Relaxed crystal structures

LiAgS (F-43m), relaxed in r2SCAN+rVV10:
{"group": "F-43m", "cell": {"a": 5.95}, "sites": [["S", "4a", 0, 0, 0], ["Ag", "4c", 0.25, 0.25, 0.25], ["Li", "4d", 0.75, 0.75, 0.75]]}

NaAgS (F-43m), relaxed in r2SCAN+rVV10:
{"group": "F-43m", "cell": {"a": 6.234}, "sites": [["S", "4a", 0, 0, 0], ["Ag", "4c", 0.25, 0.25, 0.25], ["Na", "4d", 0.75, 0.75, 0.75]]}

NaLiAg2S2 (P-4m2), relaxed in r2SCAN+rVV10:
{"group": "P-4m2", "cell": {"a": 4.307, "c": 6.106}, "sites": [["Li", "1a", 0, 0, 0], ["Ag", "1b", 0.5, 0.5, 0], ["Na", "1c", 0.5, 0.5, 0.5], ["Ag", "1d", 0, 0, 0.5], ["S", "2g", 0, 0.5, 0.2367]]}

KAgS (P4/nmm), relaxed in r2SCAN+rVV10:
{"group": "P4/nmm", "origin": 2, "cell": {"a": 4.301, "c": 7.467}, "sites": [["Ag", "2a", 0.75, 0.25, 0], ["S", "2c", 0.25, 0.25, 0.2192], ["K", "2c", 0.25, 0.25, 0.6539]]}

NaLiAg2S2 (P-4m2), relaxed in HSE06:
{"group": "P-4m2", "cell": {"a": 4.345, "c": 6.158}, "sites": [["Li", "1a", 0, 0, 0], ["Ag", "1b", 0.5, 0.5, 0], ["Na", "1c", 0.5, 0.5, 0.5], ["Ag", "1d", 0, 0, 0.5], ["S", "2g", 0, 0.5, 0.2366]]}
